Relaxed structures from a DFT study of the intrinsic stacking fault on (111) in a random fcc Cu0.5Pt0.5 alloy

They can include metastable forms and reference structures, such as a clean host or a free molecule. Learned potentials proposed many of the starting structures, and made any amorphous part.

The alloy (36 Cu and 36 Pt atoms), relaxed in r2SCAN:
72
Lattice="8.0295 -4.6358 0 0 9.2716 0 1.3382 0.7726 13.1505" pbc="T T T"
Cu 1.365 0.745 1.032
Pt 8.104 -1.609 1.093
Pt 5.288 -1.534 1.141
Cu 3.98 0.759 1.075
Pt 6.671 0.772 1.088
Cu 2.69 3.061 1.072
Cu 5.321 3.095 1.062
Pt 8.022 3.122 1.107
Pt 1.41 5.438 1.137
Cu 4.023 5.423 1.073
Pt 6.655 5.369 1.123
Cu 2.69 7.776 1.092
Pt 2.634 1.554 3.179
Pt 4.018 3.943 3.173
Cu 8.016 -3.097 3.303
Cu 4.003 -0.766 3.253
Cu 8.055 1.541 3.315
Pt 5.353 1.562 3.268
Cu 6.715 3.866 3.274
Cu 2.704 6.206 3.256
Cu 5.361 6.188 3.265
Pt 1.359 8.452 3.253
Pt 6.675 -0.801 3.383
Pt 1.326 3.909 3.369
Pt 2.67 0.008 5.443
Pt 5.402 4.669 5.41
Cu 1.348 6.894 5.448
Pt 4.028 6.959 5.356
Cu 6.741 -2.302 5.482
Cu 5.4 0.002 5.48
Cu 8.055 -0.034 5.536
Pt 6.806 2.245 5.483
Pt 3.983 2.341 5.45
Cu 1.282 2.351 5.475
Cu 2.616 4.667 5.465
Pt 8.041 4.704 5.499
Pt 5.42 -1.521 7.595
Cu 8.014 -1.528 7.608
Cu 6.741 0.77 7.639
Cu 1.247 5.409 7.634
Pt 3.94 5.394 7.6
Cu 6.721 5.424 7.641
Pt 2.558 7.738 7.642
Cu 1.305 0.771 7.655
Pt 3.995 0.767 7.736
Pt 2.525 3.077 7.653
Pt 5.388 3.054 7.653
Cu 8.026 3.064 7.657
Pt 8.117 -3.1 9.794
Pt 6.746 -0.658 9.796
Cu 8.03 1.559 9.812
Pt 6.749 3.827 9.809
Cu 1.324 3.873 9.845
Pt 2.597 6.202 9.831
Pt 5.348 6.216 9.841
Cu 1.345 8.516 9.833
Cu 4.012 -0.716 9.857
Cu 2.675 1.5 9.904
Cu 5.348 1.53 9.88
Pt 3.95 3.776 9.874
Pt 8.092 -1.545 12.03
Cu 1.375 0.79 12.031
Cu 3.991 0.775 12.04
Cu 6.703 0.762 12.036
Pt 8.015 3.067 12.021
Cu 1.35 5.385 12.025
Pt 2.675 7.79 12.018
Pt 5.37 -1.487 12.065
Cu 2.683 3.025 12.059
Pt 5.319 2.985 12.106
Pt 4.022 5.349 12.094
Cu 6.715 5.386 12.051

The alloy (36 Cu and 36 Pt atoms), relaxed in r2SCAN:
72
Lattice="8.0323 -4.6375 0 0 9.2749 0 -1.3387 0.7729 13.1451" pbc="T T T"
Pt 6.72 3.868 1.03
Pt 5.391 -3.074 1.08
Pt 3.985 -0.812 1.133
Cu 6.74 -0.783 1.108
Pt 5.352 1.515 1.094
Cu 0.034 1.573 1.075
Cu 2.608 1.573 1.113
Cu 1.314 3.832 1.102
Pt 3.894 3.895 1.089
Cu 0.024 6.159 1.109
Cu 2.617 6.168 1.144
Pt 1.329 -0.737 1.21
Pt 0.136 4.647 3.229
Pt 6.783 -2.345 3.268
Cu 0.078 -0.011 3.345
Cu 2.634 -0.031 3.349
Pt 5.3 -0.043 3.318
Cu 1.342 2.272 3.265
Pt 3.878 2.275 3.337
Pt 6.808 2.34 3.312
Pt 5.324 4.646 3.283
Cu 2.662 4.662 3.284
Cu 1.396 6.967 3.327
Cu 3.937 6.959 3.313
Cu 2.632 -1.519 5.437
Cu 1.385 0.759 5.428
Pt 6.77 -3.896 5.503
Cu 3.936 0.741 5.485
Pt 6.679 0.766 5.501
Pt 0.116 3.067 5.51
Cu 2.649 3.1 5.473
Pt 5.278 3.054 5.544
Cu 1.349 5.444 5.453
Pt 3.924 5.413 5.456
Cu 0.059 7.739 5.458
Pt 5.248 -1.541 5.559
Pt 1.361 -0.713 7.601
Pt 2.676 1.602 7.59
Cu 1.364 3.884 7.648
Pt 0.016 6.198 7.644
Pt 6.649 -0.795 7.727
Cu 4.007 -0.72 7.715
Cu 5.342 1.521 7.682
Cu 0.022 1.558 7.692
Cu 4.003 3.886 7.665
Pt 6.667 3.879 7.716
Pt 2.752 6.239 7.658
Cu 5.357 6.177 7.72
Cu 0.012 0.024 9.837
Cu 2.685 0.006 9.801
Cu 1.347 2.299 9.806
Pt 4.055 2.265 9.785
Pt 2.693 4.634 9.832
Cu 4.061 -2.289 9.859
Pt 6.716 -2.342 9.932
Cu 5.344 -0.031 9.855
Cu 6.686 2.298 9.881
Pt -0.004 4.61 9.892
Pt 5.382 4.644 9.934
Pt 1.343 7 9.858
Pt 4.047 0.723 11.987
Pt 1.27 0.825 11.99
Pt 2.665 3.146 12.028
Cu 5.352 3.08 12.035
Cu 4.049 5.432 12.039
Pt 2.71 7.679 12.008
Cu 6.687 -3.823 12.079
Cu 5.386 -1.586 12.058
Pt 6.714 0.721 12.128
Cu -0.018 3.094 12.104
Cu 1.325 5.427 12.062
Pt -0.066 7.756 12.073

The alloy (36 Cu and 36 Pt atoms), relaxed in r2SCAN:
72
Lattice="8.0323 -4.6375 0 0 9.2749 0 0 -1.5458 13.1523" pbc="T T T"
Pt 6.719 -3.829 0.99
Pt 5.367 -1.55 1.083
Cu 1.361 0.807 1.063
Cu 3.955 0.805 1.123
Pt 6.73 0.75 1.059
Cu 0.068 3.07 1.083
Cu 2.635 3.109 1.06
Pt 5.241 3.126 1.113
Pt 8.031 3.102 1.067
Cu 1.397 5.366 1.091
Cu 3.984 5.396 1.118
Pt 2.673 -1.571 1.184
Pt 1.451 2.339 3.21
Cu 3.961 -2.357 3.326
Pt 6.596 -2.347 3.314
Pt 0.037 -0.005 3.292
Cu 2.662 -0.027 3.308
Pt 5.229 -0.01 3.335
Cu 3.983 2.341 3.287
Pt 6.657 2.334 3.293
Pt 0.107 4.677 3.292
Cu 2.725 4.669 3.256
Cu 5.274 4.664 3.3
Cu 1.421 6.942 3.336
Cu 2.731 -1.554 5.435
Cu 2.688 3.137 5.438
Cu 1.4 5.427 5.447
Cu 3.967 5.438 5.416
Cu 5.275 -1.57 5.495
Pt 8.015 -1.541 5.5
Pt 1.458 0.77 5.526
Cu 3.99 0.787 5.486
Pt 5.268 3.097 5.46
Pt 0.089 7.714 5.518
Pt 6.588 -3.855 5.577
Pt 6.614 0.743 5.561
Pt 4.02 -0.714 7.606
Pt 1.364 3.876 7.635
Pt 2.71 6.242 7.597
Pt 7.987 -3.107 7.731
Cu 5.346 -3.041 7.724
Cu 1.372 -0.758 7.698
Cu 6.68 -0.795 7.695
Cu 2.716 1.567 7.652
Cu 5.346 1.569 7.679
Pt 8.018 1.559 7.716
Pt 4.096 3.914 7.655
Cu 6.7 3.856 7.72
Cu 4.025 -2.324 9.813
Pt 5.385 -0.052 9.811
Cu 2.686 -0.031 9.832
Cu 1.358 6.975 9.846
Cu 6.676 -2.352 9.858
Pt 0.02 -0.029 9.92
Cu 8.026 -0.023 9.867
Pt 1.349 2.282 9.886
Pt 4.041 2.318 9.856
Pt 6.722 2.311 9.928
Pt 2.694 4.676 9.852
Cu 5.399 4.66 9.859
Cu 6.699 -3.901 12.013
Pt 5.345 -1.583 11.989
Pt 2.614 -1.515 12.019
Cu 6.675 0.767 12.03
Pt 4.065 5.315 12.028
Pt 1.304 5.405 12.032
Cu 0 7.737 12.043
Cu 1.315 0.747 12.095
Pt 3.95 0.815 12.072
Pt 0.027 3.012 12.062
Cu 2.681 3.081 12.094
Cu 5.373 3.081 12.05

The alloy (36 Cu and 36 Pt atoms), relaxed in r2SCAN:
72
Lattice="8.0323 -4.6375 0 0 9.2749 0 1.3387 0.7729 13.1499" pbc="T T T"
Cu 2.618 3.09 1.031
Pt 6.671 5.458 1.003
Cu 8.062 -1.571 1.055
Pt 5.325 -1.548 1.125
Cu 1.352 0.816 1.062
Cu 3.94 0.804 1.108
Pt 6.687 0.77 1.077
Pt 8.012 3.149 1.053
Pt 5.225 3.151 1.073
Cu 1.378 5.39 1.052
Cu 3.945 5.407 1.14
Pt 2.656 7.734 1.19
Pt 8.102 -3.12 3.215
Cu 2.684 1.517 3.23
Pt 1.454 3.864 3.154
Cu 3.975 -0.808 3.342
Pt 6.641 -0.81 3.338
Pt 5.228 1.521 3.336
Pt 8.09 1.545 3.266
Cu 4.014 3.907 3.282
Pt 6.637 3.893 3.28
Cu 2.727 6.203 3.306
Cu 5.293 6.191 3.3
Cu 1.407 8.485 3.3
Cu 4.04 5.45 5.44
Cu 2.725 7.728 5.44
Cu 5.32 -1.527 5.473
Pt 8.001 -1.526 5.548
Pt 1.425 0.735 5.46
Cu 4.048 0.73 5.474
Cu 6.654 0.773 5.5
Pt 2.813 3.078 5.472
Cu 5.373 3.093 5.492
Pt 8.014 3.063 5.526
Pt 1.381 5.415 5.47
Pt 6.638 5.428 5.492
Pt 4.047 -0.721 7.624
Pt 5.365 1.595 7.613
Cu 4.056 3.871 7.642
Cu 8.045 -3.095 7.723
Cu 6.706 -0.732 7.71
Cu 8.037 1.527 7.685
Cu 2.71 1.557 7.683
Pt 1.321 3.843 7.723
Cu 6.698 3.88 7.68
Pt 2.706 6.195 7.652
Pt 5.437 6.225 7.68
Pt 1.329 8.53 7.712
Cu 2.687 0.021 9.846
Cu 5.369 -0.011 9.822
Cu 8.019 -0.034 9.849
Cu 4.017 2.283 9.823
Pt 6.727 2.258 9.809
Cu 6.73 -2.292 9.876
Pt 1.349 2.294 9.913
Pt 2.686 4.604 9.893
Pt 5.374 4.627 9.855
Pt 8.052 4.633 9.93
Cu 1.33 6.938 9.869
Pt 4.032 6.995 9.87
Cu 8.03 -1.575 12.025
Pt 6.687 0.734 12
Cu 1.319 0.803 12.046
Pt 3.935 0.811 12.016
Cu 8.004 3.09 12.037
Cu 6.692 5.407 12.048
Pt 2.631 7.732 12.036
Pt 5.392 -1.633 12.059
Cu 2.641 3.073 12.084
Pt 5.278 3.122 12.061
Pt 1.351 5.341 12.072
Cu 4.014 5.403 12.092

The alloy (36 Cu and 36 Pt atoms), relaxed in r2SCAN:
72
Lattice="8.0323 -4.6375 0 0 9.2749 0 -1.3387 0.7729 13.1527" pbc="T T T"
Pt 6.678 -3.817 1
Cu 2.628 3.094 1.047
Pt 5.334 -1.546 1.117
Cu 1.361 0.814 1.063
Cu 3.942 0.801 1.103
Pt 6.708 0.774 1.076
Cu 0.051 3.065 1.055
Pt 5.23 3.143 1.079
Cu 1.39 5.393 1.061
Cu 3.952 5.403 1.135
Pt -0.001 7.792 1.066
Pt 2.668 7.73 1.196
Pt 0.073 1.535 3.203
Cu 2.681 1.518 3.229
Pt 1.464 3.889 3.173
Cu 1.429 -0.759 3.31
Cu 3.973 -0.788 3.332
Pt 6.66 -0.799 3.282
Pt 5.215 1.506 3.306
Cu 3.99 3.896 3.275
Pt 6.628 3.906 3.261
Pt 0.127 6.225 3.27
Cu 2.747 6.2 3.318
Cu 5.275 6.196 3.279
Cu 3.986 -2.264 5.428
Pt 0.084 -0.024 5.443
Cu 2.75 -0.016 5.441
Pt 1.444 2.305 5.443
Cu 2.661 4.668 5.428
Cu 1.439 6.975 5.44
Pt 6.605 -2.304 5.507
Cu 5.289 -0.004 5.49
Cu 4.006 2.301 5.485
Pt 6.639 2.315 5.485
Pt 0.036 4.655 5.48
Pt 5.203 4.682 5.485
Cu 4.021 -0.769 7.648
Cu 1.366 3.847 7.648
Pt 2.788 6.163 7.576
Cu 5.357 -3.085 7.722
Pt 6.626 -0.787 7.71
Pt 1.382 -0.75 7.68
Cu 5.335 1.542 7.667
Cu 0.014 1.563 7.685
Pt 2.716 1.565 7.666
Cu 4.013 3.855 7.664
Pt 6.643 3.912 7.717
Pt -0.014 6.19 7.691
Cu 2.719 -0.026 9.845
Cu 1.342 2.274 9.83
Pt 4.063 2.256 9.836
Pt 2.705 4.625 9.845
Cu 4.052 -2.305 9.852
Pt 6.704 -2.349 9.921
Cu 0.011 0.012 9.857
Cu 5.339 -0.039 9.857
Cu 6.69 2.307 9.887
Pt 0.013 4.592 9.891
Pt 5.373 4.633 9.942
Pt 1.384 6.972 9.866
Cu 5.356 -1.578 12.022
Pt 4.019 0.739 12.015
Pt 1.267 0.806 12.019
Pt -0.033 7.728 12.036
Cu 6.683 -3.834 12.052
Pt 6.717 0.698 12.074
Cu -0.031 3.068 12.09
Pt 2.597 3.125 12.065
Cu 5.336 3.101 12.055
Cu 1.337 5.399 12.09
Cu 4.01 5.403 12.058
Pt 2.727 7.637 12.055

The alloy (36 Cu and 36 Pt atoms), relaxed in r2SCAN:
72
Lattice="8.0323 -4.6375 0 0 9.2749 0 0 -1.5458 13.1397" pbc="T T T"
Pt 6.688 -3.821 1.019
Pt 5.338 -1.554 1.118
Cu 1.359 0.809 1.078
Cu 3.943 0.801 1.105
Pt 6.712 0.763 1.079
Cu 0.056 3.063 1.072
Cu 2.632 3.096 1.062
Pt 5.24 3.144 1.085
Cu 1.388 5.39 1.073
Cu 3.959 5.402 1.142
Pt 0.006 7.775 1.062
Pt 2.668 -1.548 1.199
Pt 0.09 1.524 3.227
Cu 2.691 1.51 3.247
Pt 1.478 3.882 3.194
Cu 5.289 -3.079 3.288
Cu 1.431 -0.776 3.317
Cu 3.979 -0.809 3.326
Pt 6.664 -0.809 3.296
Pt 5.229 1.498 3.296
Cu 4.002 3.887 3.274
Pt 6.658 3.886 3.26
Pt 0.126 6.21 3.301
Cu 2.748 6.192 3.323
Cu 3.978 -2.3 5.442
Cu 2.738 -0.023 5.409
Cu 3.996 2.331 5.445
Pt 5.27 4.644 5.443
Cu 2.694 4.671 5.439
Cu 1.419 6.97 5.447
Pt 6.596 -2.317 5.516
Pt 0.097 -0.037 5.466
Cu 5.282 -0.037 5.452
Pt 1.458 2.292 5.471
Pt 6.622 2.281 5.512
Pt 0.008 4.639 5.495
Pt 4.034 0.828 7.545
Pt 2.705 -1.516 7.626
Cu 2.711 3.113 7.613
Cu 6.702 -3.866 7.689
Pt 7.998 -1.579 7.708
Cu 5.354 -1.534 7.668
Cu 1.361 0.785 7.662
Cu 6.678 0.763 7.67
Cu 5.349 3.117 7.661
Pt 7.986 3.125 7.68
Pt 1.351 5.425 7.655
Pt 4.102 5.41 7.682
Cu 4.012 -2.324 9.848
Cu 6.669 -2.342 9.845
Pt 5.351 -0.064 9.802
Cu 2.683 -0.019 9.826
Pt 4.043 2.35 9.838
Pt 2.685 4.678 9.847
Pt 8.025 -4.622 9.914
Cu 8.016 -0.016 9.865
Pt 1.363 2.302 9.862
Pt 6.73 2.298 9.913
Cu 5.385 4.662 9.864
Cu 1.349 6.989 9.855
Cu 6.693 -3.888 12.028
Pt 5.35 -1.568 12.006
Pt 2.598 -1.506 12.024
Cu 6.664 0.775 12.036
Cu 5.36 3.087 12.044
Cu 8.01 3.124 12.044
Pt 4.057 5.318 12.047
Pt 1.293 5.407 12.023
Cu 1.305 0.755 12.087
Pt 3.93 0.821 12.066
Pt 0.022 3.01 12.063
Cu 2.676 3.088 12.095

The alloy (36 Cu and 36 Pt atoms), relaxed in r2SCAN:
72
Lattice="8.0323 -4.6375 0 0 9.2749 0 1.3387 0.7729 13.148" pbc="T T T"
Pt 6.695 5.447 1.014
Pt 5.328 -1.571 1.106
Cu 8.088 -1.579 1.073
Cu 1.357 0.81 1.08
Cu 3.948 0.794 1.122
Pt 6.711 0.756 1.086
Cu 2.634 3.09 1.062
Pt 5.242 3.14 1.09
Pt 8.04 3.138 1.072
Cu 1.399 5.396 1.089
Cu 3.962 5.401 1.119
Pt 2.671 7.73 1.196
Pt 8.125 -3.115 3.233
Pt 1.474 3.879 3.19
Cu 3.98 -0.804 3.325
Pt 6.651 -0.814 3.291
Cu 2.693 1.513 3.255
Pt 5.234 1.501 3.308
Pt 8.155 1.571 3.306
Cu 3.999 3.887 3.268
Pt 6.661 3.884 3.261
Cu 2.746 6.192 3.311
Cu 5.288 6.19 3.274
Cu 1.429 8.501 3.322
Cu 2.729 -0.01 5.412
Pt 5.264 4.644 5.433
Cu 2.691 4.672 5.421
Cu 1.409 6.976 5.445
Cu 3.976 6.989 5.418
Pt 6.59 -2.312 5.524
Cu 5.278 -0.027 5.467
Pt 8.027 -0.001 5.488
Pt 1.458 2.3 5.479
Cu 3.996 2.329 5.456
Pt 6.622 2.287 5.525
Pt 8.12 4.612 5.479
Pt 4.009 0.835 7.579
Cu 2.702 3.108 7.621
Cu 5.336 3.112 7.634
Pt 1.366 5.423 7.621
Pt 4.085 5.462 7.629
Pt 2.71 7.79 7.593
Pt 7.996 -1.564 7.691
Cu 5.352 -1.491 7.688
Cu 1.363 0.791 7.681
Cu 6.675 0.76 7.673
Pt 8.015 3.118 7.694
Cu 6.696 5.407 7.676
Cu 4.04 -0.774 9.807
Cu 6.671 -0.811 9.832
Cu 2.665 1.506 9.826
Pt 5.359 1.474 9.792
Cu 8.037 1.537 9.844
Pt 4.012 3.849 9.813
Cu 5.376 6.202 9.819
Pt 8.039 -3.127 9.898
Pt 1.305 3.832 9.874
Pt 6.709 3.852 9.881
Pt 2.697 6.239 9.857
Cu 1.354 8.512 9.853
Pt 5.371 -1.652 11.992
Cu 8.051 -1.582 12.04
Cu 1.316 0.791 12.017
Pt 6.713 0.764 12.009
Cu 8.026 3.115 12.036
Cu 6.708 5.392 12.047
Pt 2.65 7.746 12.031
Pt 3.939 0.802 12.054
Cu 2.639 3.066 12.08
Pt 5.284 3.139 12.08
Pt 1.395 5.357 12.094
Cu 4.024 5.4 12.083
